Relaxed point defects in ScKSe2 (R-3m)

Each is one defect in a periodic cell, named by the atoms that it adds and removes. Nearby atoms may have rearranged, and its site needn't be the most stable one. Unless it was free, the lattice is the bulk crystal's, which may come from another functional.

One Se vacancy (K12Sc12Se23, charge +2), loosely relaxed in r2SCAN:
47
Lattice="-7.9927 2.3073 -7.5562 -1.9982 -8.0755 -7.5562 -9.9909 1.1536 7.5562" pbc="T T T"
K -9.996 -3.391 -11.393
Se -6.03 -5.746 -9.022
Se -12.01 -2.362 -9.032
Se -7.992 -2.344 -9.024
Sc -16.045 -4.611 -7.58
Sc -9.993 -1.153 -7.561
Sc -8.019 2.294 -7.548
Sc -12.228 -4.486 -7.397
Sc -7.736 -4.462 -7.398
Se -8.063 -6.878 -6.202
Se -9.991 -3.542 -6.2
Se -4.008 -6.91 -6.078
Se -18.005 -3.47 -6.069
Se -12.012 -0.011 -6.101
Se -7.99 -0.013 -6.078
Se -14.078 -3.416 -6.014
Se -5.887 -3.398 -6.009
K -13.975 -5.787 -3.772
K -9.994 -5.77 -3.8
K -6.037 -5.777 -3.8
K -11.957 -2.307 -3.783
K -8.022 -2.339 -3.8
K -10.039 1.134 -3.848
K -5.937 1.118 -3.84
K -13.973 1.184 -3.782
K -16.004 -2.32 -3.709
K -3.959 -2.284 -3.742
Se -11.991 -4.621 -1.494
Se -8.008 -4.622 -1.49
Se -2.005 -1.156 -1.478
Se -13.961 -1.138 -1.5
Se -9.932 -1.124 -1.486
Se -6.053 -1.138 -1.48
Se -15.995 2.31 -1.495
Se -11.936 2.349 -1.484
Sc -10.017 -3.51 -0.023
Sc -6.001 -3.457 -0.041
Sc -13.921 -3.444 -0.021
Sc -11.973 0.011 -0.032
Sc -3.999 0.002 -0.007
Sc -15.938 0.051 -0.022
Sc -8.003 -0.274 0.161
Se -9.929 1.19 1.374
Se -8.003 -2.408 1.55
Se -11.964 -2.285 1.457
Se -13.957 1.166 1.456
K -10.004 -1.126 3.785

One interstitial Se atom (K12Sc12Se25, charge -2), relaxed in r2SCAN:
49
Lattice="-7.9927 2.3073 -7.5562 -1.9982 -8.0755 -7.5562 -9.9909 1.1536 7.5562" pbc="T T T"
K -9.982 -3.484 -11.366
Se -10.12 -5.841 -9.121
Se -6.006 -5.789 -9.085
Se -8.016 -2.306 -9.084
Se -11.954 -2.371 -9.022
Sc -8.126 -4.691 -7.727
Sc -15.957 -4.525 -7.709
Sc -12.05 -4.656 -7.57
Sc -4.038 -4.507 -7.463
Sc -9.95 -1.181 -7.543
Sc -5.916 -1.246 -7.455
Se -17.946 -3.442 -6.163
Se -8.057 -6.99 -6.118
Se -3.979 -6.896 -6.08
Se -6.521 -3.762 -6.087
Se -10.083 -3.482 -6.12
Se -13.971 -3.383 -6.113
Se -11.957 0.018 -6.111
Se -7.962 0.003 -6.078
Se -4.085 -2.367 -6.011
K -5.945 -5.835 -3.802
K -13.938 -5.714 -3.755
K -9.947 -5.746 -3.819
K -16.029 -2.329 -3.841
K -11.982 -2.307 -3.809
K -8.028 -2.234 -3.801
K -10.034 1.129 -3.829
K -13.98 1.154 -3.808
K -6.011 1.176 -3.809
K -3.921 -2.26 -3.214
Se -14.018 -1.173 -1.664
Se -7.87 -4.543 -1.632
Se -11.975 -4.608 -1.521
Se -10.025 -1.134 -1.518
Se -6.034 -1.091 -1.465
Se -15.972 2.316 -1.521
Se -11.989 2.268 -1.52
Se -1.912 -1.102 -1.406
Sc -9.899 -3.482 -0.151
Sc -11.903 -6.873 -0.022
Sc -5.982 -3.453 -0.015
Sc -8.059 -0.029 -0.013
Sc -4.002 0.05 0.014
Sc -12.141 -0.09 0.184
Se -7.915 -2.33 1.443
Se -11.517 -2.497 1.484
Se -10.008 1.144 1.503
Se -13.921 1.649 1.48
K -9.921 -1.131 3.805

One interstitial K atom (K13Sc12Se24, charge +1), relaxed in r2SCAN:
49
Lattice="-7.9927 2.3073 -7.5562 -1.9982 -8.0755 -7.5562 -9.9909 1.1536 7.5562" pbc="T T T"
Sc -9.964 -5.751 -15.06
K -9.986 -3.471 -11.324
Se -10.005 -5.772 -9.038
Se -6.032 -5.771 -9.007
Se -11.962 -2.328 -9.018
Se -8.017 -2.336 -9.007
Sc -15.97 -4.572 -7.561
Sc -11.976 -4.608 -7.556
Sc -8.042 -4.642 -7.543
Sc -4.019 -4.635 -7.546
Sc -9.983 -1.167 -7.508
Sc -6.027 -1.161 -7.543
Se -6.05 -3.493 -6.114
Se -17.955 -3.444 -6.056
Se -13.971 -3.408 -6.11
Se -11.983 0.005 -6.061
Se -8.017 -6.926 -6.047
Se -3.994 -6.901 -6.046
Se -10.009 -3.475 -6.05
Se -7.975 -0.003 -6.045
K -9.99 -5.761 -3.753
K -6.02 -5.822 -3.779
K -16.005 -2.318 -3.782
K -11.952 -2.256 -3.775
K -8.055 -2.297 -3.779
K -13.93 1.162 -3.779
K -9.974 1.166 -3.778
K -6.004 1.17 -3.766
K -13.973 -5.268 -3.675
K -4.466 -2.572 -3.692
Se -7.968 -4.596 -1.501
Se -14.017 -1.166 -1.5
Se -9.984 -1.15 -1.479
Se -6.003 -1.116 -1.461
Se -11.984 2.313 -1.48
Se -11.957 -4.604 -1.441
Se -15.959 2.334 -1.439
Se -1.987 -1.143 -1.34
Sc -12.003 -0.006 -0.121
Sc -9.953 -3.468 -0.004
Sc -5.966 -3.442 -0.012
Sc -7.983 0.013 0.001
Sc -4.009 0.016 0.049
Se -7.943 -2.319 1.443
Se -11.987 -2.349 1.45
Se -14.022 1.178 1.452
Se -9.972 1.166 1.471
K -12.011 -0.021 3.292
K -9.542 -1.391 3.882

One interstitial Sc atom (K12Sc13Se24, charge +3), loosely relaxed in r2SCAN:
49
Lattice="-7.9927 2.3073 -7.5562 -1.9982 -8.0755 -7.5562 -9.9909 1.1536 7.5562" pbc="T T T"
K -10.026 -3.516 -11.339
Se -6.06 -5.83 -9.099
Se -8.079 -2.335 -9.098
Se -10.029 -5.789 -9.048
Se -12.005 -2.332 -9.01
Sc -4.015 -5.022 -7.771
Sc -6.357 -0.967 -7.769
Sc -8.119 -4.688 -7.614
Sc -15.963 -4.489 -7.582
Sc -11.961 -4.558 -7.53
Sc -13.981 -1.151 -7.51
Sc -10.065 -1.156 -7.546
Se -3.999 -6.971 -6.087
Se -7.98 -6.914 -6.075
Se -13.991 -3.464 -6.063
Se -9.976 -3.454 -6.076
Se -6.094 -3.52 -6.081
Se -17.96 -3.447 -6.092
Se -8.036 0.024 -6.086
Se -12.003 -0.008 -6.05
K -13.955 -5.788 -3.785
K -5.972 -5.78 -3.791
K -9.931 -5.737 -3.817
K -15.985 -2.308 -3.783
K -11.988 -2.313 -3.783
K -7.99 -2.283 -3.791
K -10.003 1.145 -3.794
K -13.991 1.158 -3.782
K -6.063 1.151 -3.78
K -3.992 -2.303 -3.394
Se -11.927 -4.644 -1.532
Se -7.95 -4.589 -1.515
Se -9.92 -1.172 -1.512
Se -6.025 -1.156 -1.453
Se -15.979 2.375 -1.53
Se -11.971 2.378 -1.512
Se -13.985 -1.152 -1.354
Se -1.975 -1.139 -1.439
Sc -11.632 0.206 -0.168
Sc -11.965 -6.908 -0.01
Sc -9.872 -3.502 -0.026
Sc -4.038 -0.063 0.011
Sc -7.93 -0.004 0.026
Sc -13.992 -1.156 1.137
Se -11.896 -2.36 1.499
Se -7.997 -2.309 1.493
Se -9.937 1.184 1.498
Se -13.991 1.262 1.496
K -9.99 -1.117 3.775

One interstitial Sc atom (K12Sc13Se24, charge +2, atomic moments summing to 0.8 μB), loosely relaxed in r2SCAN:
49
Lattice="-7.9927 2.3073 -7.5562 -1.9982 -8.0755 -7.5562 -9.9909 1.1536 7.5562" pbc="T T T"
K -10.025 -3.51 -11.349
Se -10.034 -5.792 -9.053
Se -6.069 -5.831 -9.1
Se -8.086 -2.343 -9.102
Se -12.003 -2.329 -9.008
Sc -4.012 -4.937 -7.749
Sc -6.28 -1.008 -7.749
Sc -8.098 -4.675 -7.623
Sc -15.977 -4.509 -7.586
Sc -11.963 -4.564 -7.534
Sc -13.989 -1.156 -7.509
Sc -10.036 -1.154 -7.546
Se -3.996 -6.964 -6.085
Se -7.988 -6.925 -6.08
Se -17.964 -3.45 -6.091
Se -13.992 -3.464 -6.065
Se -9.991 -3.455 -6.08
Se -12.002 -0.009 -6.057
Se -8.027 0.023 -6.084
Se -6.159 -3.558 -6.05
K -13.944 -5.774 -3.769
K -5.975 -5.798 -3.79
K -9.929 -5.736 -3.815
K -15.989 -2.309 -3.78
K -11.99 -2.316 -3.78
K -8.007 -2.274 -3.79
K -9.999 1.146 -3.806
K -6.055 1.149 -3.79
K -13.996 1.156 -3.78
K -3.992 -2.303 -3.408
Se -11.912 -4.646 -1.529
Se -7.949 -4.588 -1.516
Se -9.928 -1.166 -1.51
Se -6.022 -1.155 -1.452
Se -1.981 -1.142 -1.451
Se -15.974 2.391 -1.529
Se -11.969 2.368 -1.512
Se -13.972 -1.147 -1.399
Sc -11.666 0.188 -0.157
Sc -11.978 -6.915 -0.018
Sc -9.897 -3.505 -0.03
Sc -7.936 -0.001 0.022
Sc -4.022 -0.041 0.012
Sc -14.037 -1.181 1.14
Se -11.868 -2.336 1.509
Se -7.999 -2.309 1.49
Se -9.939 1.182 1.495
Se -13.951 1.275 1.507
K -9.973 -1.114 3.791

Se in place of one K atom (K11Sc12Se25, charge +1), relaxed in r2SCAN:
48
Lattice="-7.9927 2.3073 -7.5562 -1.9982 -8.0755 -7.5562 -9.9909 1.1536 7.5562" pbc="T T T"
K -10.014 -3.453 -11.339
Se -12.004 -2.235 -9.079
Se -7.983 -2.224 -9.084
Se -9.996 -5.746 -9.038
Se -6.063 -5.831 -8.926
Sc -11.952 -4.435 -7.624
Sc -8.023 -4.434 -7.636
Sc -9.981 -1.118 -7.551
Sc -4.022 -4.685 -7.503
Sc -19.935 -4.61 -7.512
Sc -15.969 -4.608 -7.518
Sc -6.01 -1.127 -7.507
Se -9.985 -3.39 -6.15
Se -8.1 -6.734 -6.07
Se -6.018 -3.454 -6.068
Se -13.967 -3.433 -6.057
Se -11.996 -0.004 -6.06
Se -4.059 -6.968 -6.031
Se -17.979 -3.472 -6.017
Se -7.994 -0.011 -6.04
Se -9.967 -6.673 -4.572
K -11.91 -2.442 -3.767
K -8.064 -2.43 -3.761
K -15.995 -2.336 -3.784
K -4.018 -2.289 -3.793
K -5.996 1.13 -3.762
K -6.067 -5.777 -3.709
K -13.954 -5.713 -3.72
K -9.994 1.119 -3.745
K -13.993 1.162 -3.728
Se -14.034 -1.218 -1.505
Se -5.999 -1.156 -1.467
Se -1.964 -1.148 -1.502
Se -12.002 -4.646 -1.415
Se -8.022 -4.648 -1.441
Se -10.022 -1.17 -1.444
Se -11.922 2.242 -1.354
Se -15.966 2.32 -1.392
Sc -12.158 -0.155 -0.077
Sc -8.005 -0.068 -0.092
Sc -3.872 -0.143 -0.054
Sc -10.006 -3.516 0.017
Sc -6.043 -3.479 0.01
Se -12.005 -2.306 1.503
Se -7.998 -2.276 1.473
Se -13.938 1.132 1.502
Se -9.868 1.343 1.517
K -9.951 -1.105 3.773

Se in place of one K atom (K11Sc12Se25, charge +3), loosely relaxed in r2SCAN:
48
Lattice="-7.9927 2.3073 -7.5562 -1.9982 -8.0755 -7.5562 -9.9909 1.1536 7.5562" pbc="T T T"
K -9.984 -3.495 -11.349
Se -11.95 -2.265 -9.037
Se -7.98 -2.347 -9.036
Se -6.101 -5.851 -8.879
Se -9.996 -5.786 -8.919
Sc -15.874 -4.48 -7.633
Sc -9.944 -1.132 -7.578
Sc -4.025 -4.71 -7.539
Sc -8.062 -4.555 -7.524
Sc -11.933 -4.461 -7.539
Sc -6.045 -1.436 -7.428
Se -17.971 -3.488 -6.188
Se -7.894 0.062 -6.239
Se -3.974 -6.981 -6.097
Se -13.979 -3.414 -6.083
Se -11.91 0.018 -6.085
Se -6.016 -3.563 -5.979
Se -9.963 -3.386 -6.04
Se -8.267 -6.775 -5.652
Se -9.985 -6.078 -4.058
K -14.126 -5.7 -3.756
K -16.059 -2.406 -3.815
K -11.94 -2.333 -3.778
K -4.036 -2.259 -3.789
K -13.866 1.014 -3.775
K -9.906 1.129 -3.767
K -6.025 1.177 -3.789
K -5.92 -5.823 -3.662
K -8.011 -2.25 -3.739
Se -1.913 -1.176 -1.592
Se -12.011 -4.57 -1.539
Se -7.966 -4.537 -1.531
Se -14.127 -1.264 -1.538
Se -10.026 -1.066 -1.361
Se -5.984 -1.057 -1.361
Se -11.872 2.247 -1.34
Sc -11.971 -6.811 -0.105
Sc -12.272 -0.158 -0.136
Sc -3.755 -0.161 -0.12
Sc -9.991 -3.448 -0.018
Sc -5.971 -3.418 0.012
Sc -8.013 -0.051 0.045
Se -14.09 1.182 1.301
Se -12.045 -2.301 1.455
Se -7.984 -2.327 1.496
Se -9.73 1.338 1.919
K -10.026 -1.309 3.733
Se -7.961 0.431 5.471

Se in place of one K atom (K11Sc12Se25, charge -1), loosely relaxed in r2SCAN:
48
Lattice="-7.9927 2.3073 -7.5562 -1.9982 -8.0755 -7.5562 -9.9909 1.1536 7.5562" pbc="T T T"
Sc -9.976 -5.737 -15.051
K -9.993 -3.424 -11.336
Se -9.948 -5.739 -9.131
Se -5.921 -5.745 -9.079
Se -11.989 -2.244 -9.089
Se -7.94 -2.288 -9.029
Sc -7.954 -4.611 -7.602
Sc -11.921 -4.492 -7.646
Sc -15.96 -4.582 -7.502
Sc -3.981 -4.608 -7.529
Sc -9.972 -1.128 -7.539
Sc -5.984 -1.127 -7.51
Se -7.924 -6.9 -6.217
Se -9.955 -3.451 -6.168
Se -5.987 -3.455 -6.057
Se -13.919 -3.44 -6.072
Se -12.001 0.005 -6.053
Se -4.019 -6.901 -6.022
Se -17.95 -3.425 -5.993
Se -7.989 -0.01 -6.015
Se -10.839 -6.597 -4.087
K -13.837 -5.768 -3.754
K -6.158 -5.766 -3.777
K -11.873 -2.478 -3.766
K -8.069 -2.437 -3.773
K -15.904 -2.269 -3.79
K -3.978 -2.279 -3.791
K -10.027 1.149 -3.768
K -5.944 1.149 -3.782
K -14.168 1.428 -3.779
Se -5.957 -1.181 -1.539
Se -13.973 -1.12 -1.496
Se -9.986 -1.131 -1.462
Se -1.96 -1.146 -1.456
Se -8 -4.619 -1.424
Se -11.96 2.313 -1.443
Se -11.976 -4.581 -1.335
Se -15.97 2.347 -1.313
Sc -7.879 0.005 -0.087
Sc -9.968 -3.453 0.03
Sc -6.005 -3.453 0.013
Sc -12.047 -0.029 -0.028
Sc -3.953 0.006 -0.02
Se -9.847 1.253 1.317
Se -11.978 -2.255 1.504
Se -7.964 -2.254 1.471
Se -13.927 1.165 1.522
K -10.018 -1.265 3.825

Se in place of one K atom (K11Sc12Se25, charge -3), loosely relaxed in r2SCAN:
48
Lattice="-7.9927 2.3073 -7.5562 -1.9982 -8.0755 -7.5562 -9.9909 1.1536 7.5562" pbc="T T T"
K -10.055 -3.368 -11.336
Se -9.991 -5.773 -9.263
Se -5.868 -5.782 -9.143
Se -12.089 -2.297 -9.132
Se -7.942 -2.22 -9.124
Sc -11.999 -4.618 -7.728
Sc -7.969 -4.621 -7.743
Sc -10.019 -1.188 -7.597
Sc -3.975 -4.617 -7.51
Sc -14.021 -1.18 -7.529
Sc -5.982 -1.168 -7.495
Sc -15.991 -4.629 -7.392
Sc -8.03 2.273 -7.363
Se -8.019 -6.915 -6.377
Se -9.985 -3.518 -6.356
Se -6.033 -3.504 -6.068
Se -12.022 -0.033 -6.071
Se -4.123 -6.928 -5.979
Se -13.9 -3.504 -6.034
Se -8.063 -0.13 -5.961
Se -17.994 -3.475 -5.866
Se -10.026 -5.95 -3.785
K -13.464 -5.806 -3.769
K -6.536 -5.793 -3.795
K -11.773 -2.699 -3.789
K -8.233 -2.742 -3.791
K -15.897 -2.255 -3.782
K -3.986 -2.331 -3.783
K -10.11 1.094 -3.781
K -5.929 1.05 -3.776
K -14.238 1.526 -3.783
Se -6.017 -1.266 -1.589
Se -10.018 -1.262 -1.533
Se -13.964 -1.154 -1.489
Se -1.95 -1.156 -1.481
Se -12.097 2.327 -1.527
Se -11.965 -4.661 -1.205
Se -8.045 -4.658 -1.225
Se -16.011 2.319 -1.174
Sc -7.992 -0.014 -0.172
Sc -4.006 -0.023 -0.064
Sc -11.967 0.002 -0.041
Sc -9.991 -3.474 0.14
Se -9.943 1.178 1.193
Se -7.979 -2.217 1.506
Se -11.959 -2.228 1.56
Se -13.888 1.117 1.576
K -9.733 -0.713 3.771

Se in place of one Sc atom (K12Sc11Se25, charge -1), relaxed in r2SCAN:
48
Lattice="-7.9927 2.3073 -7.5562 -1.9982 -8.0755 -7.5562 -9.9909 1.1536 7.5562" pbc="T T T"
K -10 -3.437 -11.355
Se -6.014 -5.78 -9.095
Se -9.993 -5.762 -9.05
Se -7.991 -2.357 -9.027
Se -11.978 -2.312 -9.02
Sc -7.977 -4.656 -7.558
Sc -11.996 -4.631 -7.555
Sc -13.988 -1.157 -7.557
Se -7.991 2.303 -7.559
Sc -16.019 -4.633 -7.523
Sc -9.929 -1.239 -7.446
Sc -6.068 -1.221 -7.419
Se -3.94 -6.89 -6.184
Se -18.058 -3.415 -6.16
Se -7.972 -6.93 -6.066
Se -10.028 -3.58 -6.058
Se -5.931 -3.575 -6.081
Se -13.997 -3.462 -6.065
Se -12.006 0.053 -6.108
Se -8.018 -0.481 -5.83
K -11.972 -2.065 -3.897
K -9.93 1.183 -3.865
K -5.955 -5.811 -3.777
K -15.988 -2.323 -3.791
K -3.994 -2.297 -3.768
K -6.065 1.136 -3.847
K -14.028 1.191 -3.781
K -13.918 -5.758 -3.71
K -10.054 -5.805 -3.695
K -8.009 -2.555 -3.662
Se -11.965 -4.139 -1.727
Se -7.979 -4.674 -1.453
Se -5.985 -1.16 -1.492
Se -14.054 -1.047 -1.477
Se -9.956 -1.042 -1.498
Se -12.011 2.309 -1.491
Se -1.924 -1.207 -1.397
Se -16.044 2.269 -1.374
Sc -13.915 -3.403 -0.138
Sc -10.051 -3.385 -0.111
Sc -12.009 0.033 -0.001
Sc -7.987 0.011 -0.004
Sc -3.964 0.012 -0.036
Se -11.991 -2.265 1.467
Se -8.004 -2.307 1.461
Se -9.992 1.14 1.489
Se -13.97 1.16 1.537
K -9.983 -1.185 3.796

Se in place of one Sc atom (K12Sc11Se25, charge -3), relaxed in r2SCAN:
48
Lattice="-7.9927 2.3073 -7.5562 -1.9982 -8.0755 -7.5562 -9.9909 1.1536 7.5562" pbc="T T T"
K -9.987 -3.509 -11.381
Se -7.965 -2.319 -9.066
Se -9.978 -5.761 -9.038
Se -6.033 -5.723 -9.02
Se -11.951 -2.306 -9.027
Sc -9.742 -0.778 -7.689
Sc -3.957 -4.685 -7.555
Sc -11.94 -4.575 -7.533
Sc -8.051 -4.558 -7.542
Sc -13.912 -1.137 -7.546
Sc -5.996 -1.108 -7.481
Sc -15.988 -4.588 -7.431
Se -9.989 -3.451 -6.074
Se -6.042 -3.51 -6.124
Se -11.93 0.057 -6.066
Se -8.114 -6.865 -5.994
Se -4.129 -6.857 -6.003
Se -17.832 -3.39 -5.968
Se -13.892 -3.435 -6.027
Se -7.889 -0.217 -5.852
K -4.208 -2.49 -3.97
K -11.918 -2.189 -3.791
K -13.862 1.13 -3.776
K -9.899 1.18 -3.817
K -5.951 1.157 -3.778
K -13.893 -5.767 -3.663
K -6.052 -5.772 -3.719
K -8.045 -2.454 -3.705
K -15.868 -2.275 -3.729
K -10.103 -5.835 -3.618
Se -2.807 -1.153 -1.712
Se -11.948 -4.358 -1.52
Se -6.083 -1.144 -1.45
Se -15.669 2.201 -1.47
Se -7.958 -4.634 -1.423
Se -13.961 -1.138 -1.415
Se -9.974 -1.117 -1.441
Se -11.928 2.317 -1.438
Sc -10.014 -3.539 0.04
Sc -11.968 0.017 0.023
Sc -8.011 -0.008 0.025
Sc -4.076 0.159 0.167
Se -11.985 -2.31 1.516
Se -7.911 -2.294 1.488
Se -9.989 1.163 1.516
Se -13.913 1.145 1.573
K -9.915 -1.276 3.651
Se -10.419 0.228 6.239

Se in place of one Sc atom (K12Sc11Se25, charge -2, atomic moments summing to 0.7 μB), relaxed in r2SCAN:
48
Lattice="-7.9927 2.3073 -7.5562 -1.9982 -8.0755 -7.5562 -9.9909 1.1536 7.5562" pbc="T T T"
K -9.991 -3.509 -11.402
Se -7.967 -2.333 -9.091
Se -9.988 -5.759 -9.04
Se -6.025 -5.729 -9.029
Se -11.963 -2.303 -9.036
Se -8.35 1.31 -8.414
Sc -11.957 -4.578 -7.552
Sc -8.03 -4.578 -7.565
Sc -9.825 -0.986 -7.643
Sc -5.972 -1.159 -7.524
Sc -13.936 -1.117 -7.544
Sc -15.982 -4.568 -7.442
Se -6.033 -3.499 -6.119
Se -9.982 -3.423 -6.099
Se -11.927 0.046 -6.09
Se -8.094 -6.865 -6.021
Se -4.14 -6.858 -6.017
Se -17.843 -3.401 -6
Se -13.905 -3.421 -6.046
Se -7.902 -0.246 -5.871
K -4.185 -2.444 -3.938
K -15.887 -2.261 -3.755
K -11.926 -2.2 -3.788
K -13.868 1.12 -3.811
K -9.922 1.184 -3.813
K -5.968 1.18 -3.787
K -10.042 -5.758 -3.68
K -6.049 -5.768 -3.728
K -13.946 -5.705 -3.724
K -8.031 -2.439 -3.685
Se -2.608 -1.165 -1.699
Se -11.962 -4.42 -1.538
Se -6.039 -1.131 -1.464
Se -15.699 2.202 -1.52
Se -7.962 -4.621 -1.424
Se -13.955 -1.147 -1.433
Se -9.977 -1.117 -1.449
Se -11.949 2.318 -1.447
Sc -13.93 -3.536 0
Sc -10.027 -3.536 0.036
Sc -11.969 0.015 0.022
Sc -8.017 -0.005 0.017
Sc -4.07 0.152 0.135
Se -11.979 -2.297 1.52
Se -7.951 -2.273 1.498
Se -13.942 1.149 1.541
Se -9.99 1.177 1.52
K -9.979 -1.162 3.767

K in place of one Se atom (K13Sc12Se23, charge +3), relaxed in r2SCAN:
48
Lattice="-7.9927 2.3073 -7.5562 -1.9982 -8.0755 -7.5562 -9.9909 1.1536 7.5562" pbc="T T T"
K -10.003 -3.23 -11.549
K -9.991 -5.755 -9.085
Se -6.079 -5.74 -9.021
Se -11.993 -2.408 -9.05
Se -8.014 -2.395 -9.021
Sc -16.06 -4.607 -7.622
Sc -9.994 -1.164 -7.583
Sc -12.352 -4.423 -7.304
Sc -7.623 -4.4 -7.299
Se -8.099 -6.864 -6.238
Se -9.996 -3.579 -6.237
Se -12.055 -0.037 -6.169
Se -4.011 -6.904 -6.107
Se -18.019 -3.48 -6.101
Se -7.986 -0.018 -6.104
Se -14.177 -3.369 -5.978
Se -5.785 -3.341 -5.983
K -5.803 1.033 -3.989
K -10.16 1.058 -4.012
K -13.978 -5.79 -3.779
K -9.997 -5.773 -3.816
K -6.037 -5.774 -3.824
K -11.948 -2.303 -3.801
K -8.018 -2.339 -3.824
K -13.965 1.188 -3.803
K -16.042 -2.336 -3.672
K -3.921 -2.265 -3.727
Se -11.991 -4.624 -1.535
Se -8.018 -4.625 -1.528
Se -2.014 -1.159 -1.487
Se -13.954 -1.131 -1.542
Se -9.878 -1.083 -1.524
Se -6.084 -1.11 -1.494
Se -15.993 2.311 -1.531
Se -11.874 2.37 -1.524
Sc -10.027 -3.527 -0.066
Sc -6.019 -3.477 -0.091
Sc -13.888 -3.431 -0.064
Sc -11.941 0.028 -0.104
Sc -15.914 0.071 -0.06
Sc -4.011 0.003 -0.027
Sc -0.033 -0.018 -0.017
Sc -8.007 -0.399 0.245
Se -9.896 1.211 1.325
Se -11.94 -2.235 1.38
Se -13.903 1.162 1.378
Se -8.011 -2.509 1.572
K -10.008 -1.128 3.78

K in place of one Sc atom (K13Sc11Se24, charge -2), relaxed in r2SCAN:
48
Lattice="-7.9927 2.3073 -7.5562 -1.9982 -8.0755 -7.5562 -9.9909 1.1536 7.5562" pbc="T T T"
K -10.003 -3.483 -11.384
Se -9.989 -5.771 -9.065
Se -6.014 -5.765 -9.076
Se -7.997 -2.327 -9.079
Se -12.018 -2.353 -9.046
Sc -11.986 -4.622 -7.557
Sc -8.009 -4.622 -7.577
Sc -3.988 -4.635 -7.558
Sc -9.973 -1.148 -7.587
Sc -6.007 -1.139 -7.558
K -7.994 2.303 -7.558
Sc -15.999 -4.627 -7.527
Se -8.04 -6.912 -6.092
Se -13.933 -3.461 -6.066
Se -10.005 -3.51 -6.09
Se -6.022 -3.481 -6.119
Se -11.981 0 -6.108
Se -4.236 -6.807 -5.976
Se -8.011 -0.269 -5.975
Se -17.752 -3.329 -5.947
K -4.121 -2.382 -3.835
K -11.947 -2.202 -3.823
K -13.873 1.133 -3.827
K -6.014 1.147 -3.83
K -9.948 1.173 -3.833
K -13.969 -5.769 -3.729
K -10.034 -5.794 -3.726
K -6.11 -5.755 -3.732
K -8.036 -2.419 -3.735
K -15.862 -2.239 -3.724
Se -11.97 -4.352 -1.581
Se -2.233 -1.293 -1.613
Se -15.745 2.187 -1.582
Se -8.003 -4.623 -1.453
Se -6.048 -1.161 -1.491
Se -9.979 -1.111 -1.47
Se -11.943 2.288 -1.467
Se -13.962 -1.139 -1.44
Sc -10.009 -3.472 0.028
Sc -5.997 -3.465 -0.001
Sc -11.975 0.001 0.019
Sc -7.997 -0.001 -0.002
Sc -3.982 0.009 -0.031
Se -11.986 -2.297 1.52
Se -7.964 -2.266 1.49
Se -13.97 1.144 1.516
Se -9.994 1.149 1.506
K -9.981 -1.138 3.826

Sc in place of one Se atom (K12Sc13Se23, charge +1, atomic moments summing to 1.7 μB), loosely relaxed in r2SCAN:
48
Lattice="-7.9927 2.3073 -7.5562 -1.9982 -8.0755 -7.5562 -9.9909 1.1536 7.5562" pbc="T T T"
K -10 -3.427 -11.361
Se -5.919 -5.775 -9.053
Se -12.041 -2.27 -9.072
Se -7.962 -2.235 -9.056
Sc -10.005 -5.774 -8.162
Sc -16.062 -4.6 -7.578
Sc -9.983 -1.135 -7.591
Sc -12.401 -4.376 -7.505
Sc -7.589 -4.377 -7.483
Se -8.096 -6.863 -6.29
Se -9.995 -3.576 -6.291
Se -4.014 -6.91 -6.094
Se -18.038 -3.492 -6.083
Se -11.989 0.001 -6.098
Se -7.992 -0.019 -6.094
Se -5.791 -3.344 -5.969
Se -14.183 -3.39 -5.95
K -13.925 -5.79 -3.825
K -9.984 -5.764 -3.831
K -6.036 -5.776 -3.834
K -11.988 -2.33 -3.829
K -8.018 -2.339 -3.834
K -3.891 -2.241 -3.762
K -5.973 1.131 -3.808
K -14.006 1.165 -3.831
K -9.996 1.152 -3.821
K -16.082 -2.363 -3.677
Se -11.983 -4.633 -1.512
Se -8.003 -4.618 -1.506
Se -9.996 -1.214 -1.547
Se -5.991 -1.212 -1.516
Se -13.967 -1.141 -1.524
Se -1.986 -1.143 -1.499
Se -15.999 2.323 -1.511
Se -12.044 2.332 -1.548
Sc -11.974 0.009 -0.077
Sc -10.02 -3.534 -0.02
Sc -6.008 -3.467 -0.023
Sc -13.896 -3.442 -0.019
Sc -3.979 0 -0.033
Sc -0.024 -0.012 0
Sc -15.925 0.069 -0.02
Sc -7.993 -0.473 0.052
Se -9.891 1.213 1.266
Se -13.938 1.182 1.448
Se -11.94 -2.277 1.45
Se -8.032 -2.51 1.607
K -9.982 -1.084 3.733

Sc in place of one Se atom (K12Sc13Se23, charge +3, atomic moments summing to 1.2 μB), loosely relaxed in r2SCAN:
48
Lattice="-7.9927 2.3073 -7.5562 -1.9982 -8.0755 -7.5562 -9.9909 1.1536 7.5562" pbc="T T T"
K -10.06 -3.425 -11.5
Se -5.698 -5.849 -9.194
Se -11.895 -2.584 -8.953
Se -8.169 -2.631 -8.92
Sc -9.966 -4.806 -7.858
Sc -16.219 -4.624 -7.589
Sc -8.025 2.267 -7.558
Sc -12.781 -4.563 -7.49
Sc -7.139 -4.601 -7.537
Sc -10.005 -1.164 -7.407
Se -8.14 -6.732 -6.439
Se -4.032 -6.943 -6.122
Se -18.068 -3.465 -6.091
Se -12.045 0.032 -6.106
Se -7.963 -0.026 -6.064
Se -5.668 -3.385 -5.95
Se -14.319 -3.372 -5.95
Se -10.092 -3.349 -5.823
K -13.8 -5.881 -3.88
K -14.081 1.172 -3.896
K -9.944 -5.807 -3.807
K -6.035 -5.797 -3.835
K -12.154 -2.275 -3.76
K -7.921 -2.335 -3.798
K -9.983 1.154 -3.787
K -5.953 1.162 -3.769
K -3.843 -2.324 -3.718
K -16.144 -2.245 -3.723
Se -10.01 -1.192 -1.595
Se -5.945 -1.232 -1.555
Se -12.221 2.268 -1.615
Se -11.911 -4.668 -1.539
Se -7.976 -4.649 -1.514
Se -1.956 -1.263 -1.474
Se -14.043 -1.153 -1.501
Se -16.073 2.225 -1.512
Sc -7.999 -0.221 -0.178
Sc -9.975 -3.507 -0.087
Sc -3.922 -0.065 -0.109
Sc -12.024 -0.028 -0.134
Sc -13.731 -3.478 -0.046
Sc -6.041 -3.463 -0.014
Sc -15.909 0.043 0.073
Se -9.83 1.32 1.13
Se -8.019 -2.298 1.419
Se -11.877 -2.249 1.419
Se -13.936 1.162 1.464
K -9.984 -1.199 3.758
